Relaxed structures from a DFT study of interstitial Li at the threading mixed (a+c) dislocation in GaN (P63mc)

They can include metastable forms and reference structures, such as a clean host or a free molecule. Learned potentials proposed many of the starting structures, and made any amorphous part.

The defect in the dipole's cell (Ga336LiN336, charge +1), relaxed in r2SCAN:
673
Lattice="19.2073 -19.3712 2.4399 18.9034 19.3712 -3.2153 0 0 10.3674" pbc="T T T"
N 21.711 9.216 -1.775
N 16.963 11.987 -1.849
N 20.175 11.983 -1.751
N 23.339 11.997 -1.794
N 15.498 14.836 -1.785
N 18.738 14.765 -1.645
N 21.927 14.763 -1.631
Ga 28.038 7.458 -1.517
Ga 13.688 10.13 -1.523
Ga 15.3 7.272 -1.371
Ga 26.45 10.168 -1.378
N 20.633 17.535 -1.423
N 17.456 17.569 -1.425
Ga 16.902 10.107 -1.261
Ga 15.357 12.933 -1.288
Ga 24.908 7.432 -1.207
Ga 23.3 10.162 -1.181
Ga 24.941 12.918 -1.187
Ga 26.609 4.731 -1.134
Ga 18.549 7.344 -1.136
Ga 21.756 7.389 -1.086
Ga 20.119 10.13 -1.143
Ga 18.585 12.894 -1.114
Ga 21.781 12.907 -1.085
Ga 17.178 15.697 -0.976
Ga 20.332 4.611 -0.914
Ga 23.504 4.653 -0.942
Ga 20.372 15.672 -0.928
Ga 28.583 2.125 -0.796
Ga 25.452 1.923 -0.7
Ga 19.094 18.453 -0.701
Ga 35.355 0.981 -0.617
Ga 32.211 1.25 -0.609
Ga 19.139 1.819 -0.626
Ga 22.297 1.868 -0.638
Ga 27.354 -0.799 -0.354
Ga 30.243 -0.398 -0.422
N 32.565 4.779 -0.392
Ga 24.212 -0.882 -0.334
N 7.081 4.642 -0.276
Ga 12.85 0.534 -0.126
Ga 34.167 3.784 -0.121
N 10.355 4.573 -0.106
N 8.863 7.396 -0.055
Ga 26.211 -3.626 0.005
Ga 9.883 0.839 0.033
Ga 6.735 0.912 0.042
Ga 3.573 0.92 0.056
N 10.526 10.205 0.116
N 31.369 -4.437 0.24
N 12.12 7.318 0.232
Ga 16.792 -3.802 0.311
Ga 29.492 -3.604 0.269
Ga 5.446 3.696 0.267
Ga 8.655 3.662 0.336
N 29.544 4.81 0.252
N 13.721 4.401 0.41
N 27.975 7.478 0.423
N 13.727 10.164 0.445
Ga 7.21 6.468 0.459
Ga 11.928 3.568 0.563
Ga 10.427 6.407 0.649
N 15.331 7.273 0.6
N 26.404 10.188 0.566
N 12.202 -4.771 0.719
Ga 31.179 4.097 0.689
N 24.887 7.424 0.739
N 16.919 10.117 0.703
N 15.38 12.961 0.676
Ga 15.398 -6.588 0.826
Ga 31.281 -6.368 0.817
N 26.586 4.699 0.807
N 18.565 7.327 0.826
N 20.115 10.135 0.813
N 23.276 10.17 0.769
N 18.576 12.915 0.845
N 24.894 12.949 0.761
N 10.642 -7.434 0.876
N 17.128 4.498 0.928
Ga 29.602 6.617 0.871
N 21.757 7.377 0.867
Ga 12.081 9.192 0.885
N 21.751 12.93 0.868
N 33.481 -1.654 1.036
N 20.36 4.58 1.045
N 23.517 4.626 1.008
Ga 13.674 6.278 1.027
N 17.141 15.723 0.983
N 20.328 15.704 1.028
Ga 28.017 9.282 1.052
Ga 13.714 12.028 1.108
N 7.55 -7.384 1.23
Ga 13.845 -4.063 1.179
N 28.652 2.023 1.153
Ga 15.286 9.157 1.203
Ga 12.276 -6.582 1.327
N 9.225 -4.664 1.262
Ga 33.17 -3.537 1.306
N 35.368 1.025 1.339
N 32.25 1.329 1.328
N 19.167 1.777 1.332
N 22.331 1.834 1.319
N 25.493 1.882 1.256
Ga 26.497 6.544 1.306
Ga 24.878 9.255 1.336
N 19.044 18.493 1.252
N 16.011 1.632 1.351
Ga 28.182 3.85 1.399
Ga 16.956 6.39 1.409
Ga 18.516 9.193 1.411
Ga 16.945 11.971 1.368
Ga 23.343 11.994 1.44
Ga 15.474 14.787 1.435
Ga 10.692 -9.236 1.49
N 6.161 -4.605 1.494
N 30.281 -0.497 1.473
Ga 20.19 6.448 1.549
Ga 23.368 6.484 1.515
Ga 21.719 9.226 1.455
Ga 20.164 11.974 1.476
N 11.201 -1.985 1.56
N 24.237 -0.921 1.618
N 27.366 -0.844 1.593
Ga 15.603 3.503 1.587
Ga 18.716 14.74 1.577
Ga 21.909 14.747 1.598
N 8.059 -1.849 1.682
N 14.763 -1.369 1.701
N 17.902 -1.061 1.718
N 21.079 -0.967 1.654
Ga 18.809 3.647 1.742
Ga 25.129 3.742 1.673
Ga 9.165 -6.502 1.773
Ga 10.831 -3.823 1.844
N 4.897 -1.831 1.762
Ga 35.155 -0.851 1.768
N 12.833 0.566 1.803
Ga 21.993 3.699 1.764
N 34.141 3.863 1.812
Ga 17.439 17.534 1.798
Ga 20.608 17.513 1.804
N 23.031 -3.711 1.934
Ga 32.099 -0.571 1.911
N 19.873 -3.753 2.014
N 26.237 -3.671 1.965
N 3.597 0.943 2.01
N 6.759 0.94 1.996
N 9.898 0.882 1.984
Ga 23.964 0.955 2.034
Ga 27.154 1.049 1.969
N 23.072 -14.723 2.126
Ga 7.769 -3.707 2.131
Ga 17.669 0.825 2.101
Ga 20.803 0.909 2.072
Ga 30.381 1.554 2.052
Ga 33.863 2.012 2.129
N 19.902 -14.72 2.192
N 21.625 -6.488 2.183
N 24.821 -6.458 2.167
N 16.771 -3.886 2.248
N 29.494 -3.542 2.188
Ga 14.654 0.572 2.248
N 5.471 3.721 2.224
N 21.632 -11.979 2.27
N 24.83 -11.966 2.255
N 23.272 -9.224 2.26
N 26.491 -9.194 2.324
N 28.064 -6.399 2.324
Ga 4.636 -3.69 2.256
Ga 29.029 -1.649 2.35
N 8.686 3.699 2.298
N 16.781 -14.661 2.383
N 18.474 -11.97 2.429
N 20.094 -9.248 2.356
N 18.474 -6.541 2.366
Ga 19.552 -1.887 2.432
Ga 22.709 -1.84 2.372
Ga 25.867 -1.787 2.353
Ga 12.879 -1.405 2.404
Ga 9.707 -1.004 2.384
N 7.234 6.489 2.419
Ga 19.618 -18.449 2.532
Ga 16.39 -2.039 2.528
Ga 3.353 -0.922 2.494
Ga 6.524 -0.93 2.452
N 11.962 3.595 2.522
N 31.053 3.743 2.503
N 16.936 -9.259 2.613
N 10.463 6.428 2.615
Ga 21.479 -15.681 2.727
N 15.333 -11.939 2.744
Ga 21.489 -4.623 2.682
Ga 24.663 -4.582 2.655
Ga 11.565 1.696 2.716
Ga 2.053 1.85 2.738
Ga 8.387 1.816 2.728
Ga 5.217 1.852 2.715
Ga 18.341 -15.672 2.84
Ga 23.238 -7.37 2.84
N 15.34 -6.562 2.765
N 31.351 -6.315 2.767
Ga 27.91 -4.495 2.782
N 29.543 6.543 2.808
Ga 20.064 -12.917 2.941
Ga 23.225 -12.906 2.855
Ga 21.698 -10.152 2.936
Ga 24.875 -10.124 2.914
Ga 20.089 -7.411 2.946
Ga 26.442 -7.324 2.902
Ga 18.387 -4.686 2.852
Ga 7.101 4.614 2.946
Ga 32.666 4.676 2.857
N 12.116 9.192 2.857
Ga 28.082 -10.117 3.046
N 13.786 -9.24 3.003
N 13.727 -3.78 2.997
N 13.734 6.292 3.005
N 27.968 9.248 2.992
Ga 18.552 -10.163 3.114
Ga 10.36 4.527 3.107
N 13.724 12.054 3.077
Ga 16.938 -12.884 3.173
N 12.202 -11.893 3.189
Ga 16.968 -7.441 3.228
Ga 29.667 -7.284 3.171
N 33.133 -3.539 3.246
N 26.443 6.496 3.249
Ga 8.85 7.377 3.161
N 15.313 9.161 3.173
N 12.214 -6.527 3.266
Ga 15.317 -4.723 3.322
N 28.088 3.752 3.337
N 24.85 9.237 3.282
Ga 10.487 10.187 3.328
N 16.958 11.99 3.335
Ga 15.413 -10.143 3.44
N 10.636 -9.205 3.431
Ga 31.404 -4.454 3.423
N 16.98 6.373 3.373
Ga 12.079 7.287 3.441
N 18.527 9.192 3.372
N 21.711 9.216 3.408
N 20.173 11.984 3.433
N 23.338 11.997 3.39
N 15.475 14.836 3.405
N 15.537 3.516 3.524
Ga 29.689 4.754 3.496
N 20.179 6.425 3.505
N 23.335 6.452 3.465
N 18.731 14.766 3.539
Ga 13.829 -12.8 3.584
N 25.062 3.69 3.619
Ga 13.755 4.408 3.644
Ga 13.683 10.142 3.644
N 21.925 14.763 3.552
Ga 13.839 -7.444 3.663
N 9.104 -6.462 3.716
N 35.109 -0.816 3.716
N 18.766 3.617 3.7
N 21.942 3.656 3.717
Ga 28.038 7.456 3.666
N 10.735 -3.739 3.779
N 32.078 -0.564 3.845
Ga 15.298 7.275 3.809
Ga 26.45 10.167 3.806
N 20.632 17.535 3.76
N 17.454 17.567 3.756
Ga 12.265 -10.103 3.86
N 27.079 0.998 3.927
Ga 16.899 10.108 3.92
Ga 15.347 12.936 3.89
Ga 12.35 -4.727 3.965
N 17.619 0.785 4.05
N 20.748 0.859 4.025
N 23.9 0.902 3.99
N 30.299 1.389 3.985
Ga 26.609 4.729 4.048
Ga 18.548 7.345 4.047
Ga 24.908 7.432 3.977
Ga 20.118 10.131 4.04
Ga 23.3 10.162 4.003
Ga 24.941 12.918 3.996
Ga 10.708 -7.413 4.12
N 7.7 -3.658 4.077
N 33.849 2.093 4.078
Ga 17.082 4.547 4.141
Ga 21.755 7.39 4.097
Ga 18.582 12.895 4.067
Ga 21.779 12.907 4.098
N 4.58 -3.651 4.207
Ga 33.468 -1.72 4.244
N 14.615 0.545 4.181
Ga 23.502 4.654 4.239
Ga 17.163 15.696 4.194
N 22.654 -1.892 4.325
N 25.813 -1.842 4.306
N 28.953 -1.719 4.301
N 12.824 -1.33 4.339
N 9.646 -0.952 4.344
Ga 20.331 4.611 4.269
Ga 20.368 15.672 4.254
N 19.499 -1.942 4.387
N 3.298 -0.881 4.448
N 6.463 -0.883 4.408
Ga 28.582 2.108 4.389
N 19.636 -18.421 4.487
Ga 7.576 -7.382 4.471
Ga 9.255 -4.69 4.505
N 16.387 -2.118 4.478
Ga 22.292 1.869 4.545
Ga 25.444 1.929 4.475
Ga 19.091 18.452 4.481
N 21.439 -4.665 4.633
N 24.633 -4.617 4.614
Ga 35.346 0.979 4.564
Ga 32.211 1.276 4.573
Ga 15.985 1.706 4.573
Ga 19.137 1.82 4.557
N 21.496 -15.659 4.68
Ga 6.155 -4.621 4.73
N 27.9 -4.543 4.74
Ga 30.297 -0.479 4.701
N 11.501 1.781 4.674
N 2 1.889 4.691
N 5.17 1.892 4.669
N 8.346 1.865 4.684
N 18.344 -15.642 4.789
N 23.235 -12.889 4.809
N 23.221 -7.385 4.795
N 18.311 -4.744 4.796
Ga 11.149 -2.074 4.794
Ga 24.2 -0.883 4.845
Ga 27.317 -0.774 4.802
N 32.565 4.783 4.792
N 20.057 -12.901 4.89
N 21.685 -10.15 4.887
N 24.885 -10.118 4.872
N 20.045 -7.431 4.893
N 26.453 -7.337 4.866
Ga 8.028 -1.883 4.909
Ga 14.733 -1.288 4.938
Ga 17.879 -1 4.94
Ga 21.048 -0.927 4.881
N 7.081 4.642 4.908
N 28.111 -10.112 5.012
Ga 4.87 -1.853 4.99
N 16.909 -12.863 5.114
N 18.518 -10.163 5.058
N 29.716 -7.288 5.142
Ga 12.85 0.534 5.057
Ga 34.171 3.792 5.063
N 10.354 4.571 5.078
N 8.863 7.396 5.128
N 16.9 -7.473 5.171
Ga 19.857 -3.713 5.246
Ga 23 -3.676 5.162
Ga 26.195 -3.624 5.191
Ga 9.883 0.839 5.216
Ga 3.572 0.92 5.239
Ga 6.734 0.912 5.226
Ga 18.106 -17.503 5.251
N 15.2 -4.814 5.26
N 10.527 10.203 5.301
Ga 19.956 -14.753 5.427
Ga 23.109 -14.749 5.355
N 15.356 -10.164 5.381
Ga 21.622 -6.462 5.416
Ga 24.799 -6.428 5.392
N 31.307 -4.393 5.362
Ga 29.432 -3.497 5.385
N 29.544 4.816 5.434
N 12.119 7.313 5.415
N 13.758 -12.853 5.524
Ga 21.662 -11.989 5.503
Ga 24.84 -11.975 5.481
Ga 23.276 -9.213 5.489
Ga 26.475 -9.188 5.547
Ga 28.021 -6.365 5.547
Ga 16.79 -3.802 5.495
Ga 5.446 3.696 5.45
Ga 8.654 3.661 5.519
Ga 16.858 -14.706 5.623
Ga 20.12 -9.239 5.592
N 13.765 -7.48 5.603
Ga 18.494 -6.512 5.607
N 13.72 4.398 5.593
Ga 7.21 6.468 5.642
N 27.975 7.48 5.606
N 13.74 10.128 5.619
Ga 18.526 -11.986 5.668
Ga 11.927 3.567 5.746
N 26.403 10.189 5.75
N 12.202 -10.136 5.799
Ga 10.426 6.404 5.832
N 15.334 7.263 5.782
Ga 16.983 -9.269 5.854
Ga 31.279 -6.301 5.928
N 12.202 -4.771 5.903
Ga 31.179 4.105 5.874
N 24.885 7.426 5.922
N 16.92 10.114 5.887
N 24.894 12.95 5.945
N 15.383 12.957 5.865
Ga 15.397 -11.976 5.985
Ga 15.397 -6.588 6.01
N 26.583 4.704 5.989
N 18.565 7.326 6.01
N 20.115 10.135 5.997
N 23.276 10.171 5.952
N 18.579 12.916 6.028
N 10.642 -7.435 6.059
N 17.128 4.495 6.111
Ga 29.602 6.622 6.054
N 21.755 7.378 6.051
Ga 12.08 9.183 6.068
N 21.752 12.93 6.052
Ga 13.843 -9.269 6.247
N 33.472 -1.671 6.21
N 20.357 4.58 6.229
N 23.511 4.632 6.19
Ga 13.674 6.274 6.211
Ga 28.016 9.284 6.235
N 17.158 15.73 6.158
N 20.333 15.706 6.21
N 28.638 2.031 6.338
Ga 13.755 11.951 6.294
Ga 12.271 -11.93 6.432
N 7.55 -7.384 6.413
N 9.225 -4.664 6.445
Ga 13.845 -4.063 6.363
Ga 33.091 -3.561 6.422
N 25.47 1.902 6.433
Ga 15.296 9.137 6.388
N 19.047 18.494 6.435
Ga 12.276 -6.583 6.51
N 35.363 1.019 6.523
N 32.252 1.354 6.516
N 16.009 1.631 6.534
N 19.164 1.777 6.516
N 22.322 1.837 6.502
Ga 26.496 6.547 6.489
Ga 24.877 9.257 6.52
N 30.281 -0.491 6.634
Ga 28.184 3.862 6.577
Ga 16.958 6.385 6.593
Ga 18.518 9.191 6.595
Ga 21.719 9.226 6.639
Ga 16.956 11.966 6.553
Ga 23.343 11.995 6.624
Ga 15.523 14.791 6.615
Ga 10.692 -9.236 6.674
N 6.16 -4.605 6.677
N 11.201 -1.986 6.744
N 27.266 -0.77 6.746
Ga 20.19 6.448 6.733
Ga 23.366 6.487 6.699
Ga 20.167 11.974 6.66
N 21.069 -0.965 6.838
N 24.211 -0.914 6.8
Ga 15.603 3.502 6.771
Ga 18.728 14.74 6.761
Ga 21.913 14.747 6.782
N 4.897 -1.831 6.945
N 8.058 -1.849 6.866
N 14.761 -1.37 6.884
N 17.898 -1.061 6.901
Ga 35.146 -0.863 6.938
Ga 18.808 3.647 6.926
Ga 21.99 3.701 6.948
Ga 25.121 3.755 6.858
Ga 9.164 -6.502 6.957
Ga 10.83 -3.823 7.028
Ga 32.126 -0.526 7.037
N 12.832 0.566 6.987
N 34.143 3.868 6.998
Ga 17.447 17.537 6.984
Ga 20.611 17.514 6.988
N 23.022 -3.709 7.119
N 26.21 -3.653 7.15
N 18.05 -17.457 7.203
N 19.87 -3.753 7.197
N 3.597 0.943 7.194
N 6.758 0.94 7.18
N 9.897 0.882 7.168
Ga 23.953 0.962 7.217
Ga 27.118 1.1 7.16
Ga 30.366 1.542 7.217
N 23.072 -14.722 7.31
Ga 7.768 -3.707 7.315
N 29.365 -3.378 7.272
Ga 17.666 0.825 7.284
Ga 20.798 0.91 7.256
Ga 33.871 2.019 7.314
N 19.902 -14.72 7.377
N 24.832 -11.963 7.439
N 23.273 -9.222 7.444
N 21.625 -6.489 7.367
N 24.822 -6.454 7.35
N 16.769 -3.886 7.432
Ga 4.634 -3.69 7.439
Ga 28.87 -1.532 7.44
Ga 14.653 0.572 7.431
N 5.471 3.721 7.408
N 21.632 -11.978 7.454
N 20.095 -9.248 7.539
N 26.495 -9.185 7.509
N 28.077 -6.368 7.514
Ga 25.827 -1.777 7.539
N 8.686 3.699 7.482
N 16.784 -14.656 7.566
N 18.476 -11.968 7.612
N 18.474 -6.541 7.55
Ga 19.546 -1.887 7.617
Ga 22.695 -1.839 7.556
Ga 12.879 -1.406 7.587
Ga 9.707 -1.004 7.568
Ga 6.523 -0.93 7.636
N 7.234 6.489 7.602
Ga 19.615 -18.45 7.716
Ga 16.388 -2.04 7.712
Ga 3.352 -0.922 7.677
N 11.962 3.595 7.705
N 31.052 3.751 7.686
N 16.937 -9.258 7.796
Ga 24.655 -4.578 7.838
N 10.463 6.428 7.799
Ga 21.479 -15.681 7.911
N 15.334 -11.937 7.927
N 15.34 -6.562 7.948
N 31.39 -6.39 7.92
Ga 21.485 -4.624 7.866
Ga 27.927 -4.442 7.945
Ga 11.564 1.696 7.9
Ga 2.052 1.849 7.921
Ga 8.387 1.816 7.912
Ga 5.216 1.851 7.898
Ga 18.341 -15.672 8.023
Ga 23.226 -12.904 8.038
Ga 23.24 -7.369 8.023
Ga 18.385 -4.687 8.036
Ga 32.665 4.679 8.04
N 29.542 6.547 7.992
N 12.119 9.19 8.04
Ga 20.065 -12.916 8.124
Ga 21.699 -10.151 8.12
Ga 24.878 -10.119 8.096
Ga 20.089 -7.411 8.129
Ga 26.45 -7.31 8.081
Ga 7.101 4.613 8.13
Ga 28.081 -10.117 8.229
N 13.787 -9.239 8.186
N 13.726 -3.78 8.181
N 13.735 6.291 8.188
N 27.968 9.249 8.176
Ga 18.553 -10.162 8.297
Ga 29.67 -7.289 8.347
Ga 10.36 4.526 8.29
Ga 8.849 7.375 8.345
N 13.731 12.04 8.263
Ga 16.94 -12.881 8.357
N 12.203 -11.891 8.373
Ga 16.968 -7.441 8.412
N 12.214 -6.527 8.45
N 33.136 -3.548 8.406
Li 30.848 -2.367 8.404
N 26.443 6.497 8.433
N 15.316 9.157 8.359
Ga 15.316 -4.723 8.506
N 28.088 3.758 8.518
N 24.85 9.238 8.466
Ga 10.487 10.179 8.512
Ga 15.413 -10.142 8.623
N 10.636 -9.204 8.615
N 16.982 6.371 8.558
N 23.335 6.451 8.649
Ga 12.079 7.285 8.625
N 18.529 9.19 8.556
N 15.538 3.515 8.708
Ga 29.691 4.758 8.679
N 20.18 6.424 8.689
Ga 13.829 -12.797 8.767
Ga 13.839 -7.444 8.846
Ga 31.731 -4.761 8.795
N 25.066 3.688 8.805
Ga 13.756 4.407 8.829
N 9.104 -6.461 8.9
N 35.114 -0.816 8.894
N 18.767 3.617 8.884
N 21.944 3.656 8.902
Ga 12.265 -10.101 9.043
N 10.735 -3.739 8.963
N 32.031 -0.639 8.997
Ga 12.35 -4.727 9.149
N 27.094 0.994 9.122
N 17.621 0.784 9.234
N 20.752 0.859 9.209
N 23.907 0.902 9.174
N 30.31 1.408 9.163
Ga 10.708 -7.413 9.304
N 7.701 -3.658 9.261
N 33.843 2.074 9.26
Ga 17.084 4.546 9.326
N 4.582 -3.65 9.39
N 29.012 -1.706 9.437
N 14.616 0.545 9.364
N 22.664 -1.89 9.511
N 25.835 -1.838 9.497
Ga 33.493 -1.687 9.459
N 12.825 -1.33 9.523
N 9.647 -0.952 9.527
N 19.503 -1.941 9.571
N 3.299 -0.881 9.631
N 6.464 -0.883 9.591
N 19.635 -18.423 9.671
Ga 7.577 -7.382 9.655
Ga 9.255 -4.689 9.689
N 16.388 -2.118 9.662
N 21.443 -4.664 9.818
N 24.645 -4.615 9.799
Ga 15.987 1.706 9.758
N 21.496 -15.659 9.864
Ga 6.156 -4.621 9.913
N 27.936 -4.537 9.93
N 11.501 1.781 9.858
N 2.001 1.889 9.875
N 5.171 1.892 9.853
N 8.347 1.866 9.868
N 18.343 -15.644 9.973
N 23.235 -12.889 9.992
N 23.223 -7.384 9.978
N 26.455 -7.336 10.046
N 18.313 -4.744 9.98
Ga 11.149 -2.073 9.978
N 20.057 -12.901 10.074
N 21.686 -10.149 10.071
N 24.885 -10.118 10.054
N 20.047 -7.43 10.077
Ga 8.028 -1.883 10.093
Ga 14.734 -1.288 10.122
Ga 17.881 -1 10.124
Ga 21.053 -0.927 10.066
N 18.518 -10.162 10.242
N 28.111 -10.113 10.195
Ga 4.871 -1.853 10.174
N 16.91 -12.861 10.298
N 29.724 -7.293 10.321
Ga 23.007 -3.676 10.346
Ga 18.104 -17.506 10.431
N 16.901 -7.473 10.355
N 15.201 -4.814 10.443
Ga 19.859 -3.713 10.43
Ga 23.108 -14.749 10.539
Ga 19.956 -14.754 10.611
N 15.356 -10.163 10.565
Ga 21.624 -6.462 10.599
Ga 24.801 -6.428 10.576
N 13.758 -12.85 10.707
Ga 21.662 -11.989 10.686
Ga 24.84 -11.975 10.664
Ga 23.277 -9.213 10.673
Ga 26.475 -9.189 10.73
Ga 28.023 -6.38 10.727
Ga 16.861 -14.704 10.807
Ga 20.12 -9.238 10.776
N 13.765 -7.479 10.786
Ga 18.495 -6.512 10.791
Ga 18.527 -11.985 10.852
N 12.203 -10.134 10.983
Ga 16.984 -9.268 11.038
Ga 15.398 -11.974 11.169
Ga 13.844 -9.268 11.43
Ga 12.271 -11.928 11.616
N 18.052 -17.457 12.385
